Relaxed crystal structures

ZrW2 (Fd-3m), relaxed in PBEsol:
{"group": "Fd-3m", "origin": 2, "cell": {"a": 7.581}, "sites": [["Zr", "8a", 0.125, 0.125, 0.125], ["W", "16d", 0.5, 0.5, 0.5]]}

HfTiW4 (F-43m), relaxed in PBEsol:
{"group": "F-43m", "cell": {"a": 7.476}, "sites": [["Hf", "4a", 0, 0, 0], ["Ti", "4c", 0.25, 0.25, 0.25], ["W", "16e", 0.6249, 0.6249, 0.6249]]}

W4Re (Fmmm), relaxed in r2SCAN:
{"group": "Fmmm", "cell": {"a": 3.151, "b": 4.46, "c": 22.283}, "sites": [["W", "8i", 0, 0, 0.1995], ["W", "8i", 0, 0, 0.401], ["Re", "4a", 0, 0, 0]]}

W2Be (I4/mcm), no spin, relaxed in r2SCAN:
{"group": "I4/mcm", "cell": {"a": 5.746, "c": 4.729}, "sites": [["W", "8h", 0.1687, 0.6687, 0], ["Be", "4a", 0, 0, 0.25]]}

W2Al (I4/mcm), no spin, relaxed in r2SCAN:
{"group": "I4/mcm", "cell": {"a": 6.06, "c": 4.979}, "sites": [["W", "8h", 0.1561, 0.6561, 0], ["Al", "4a", 0, 0, 0.25]]}
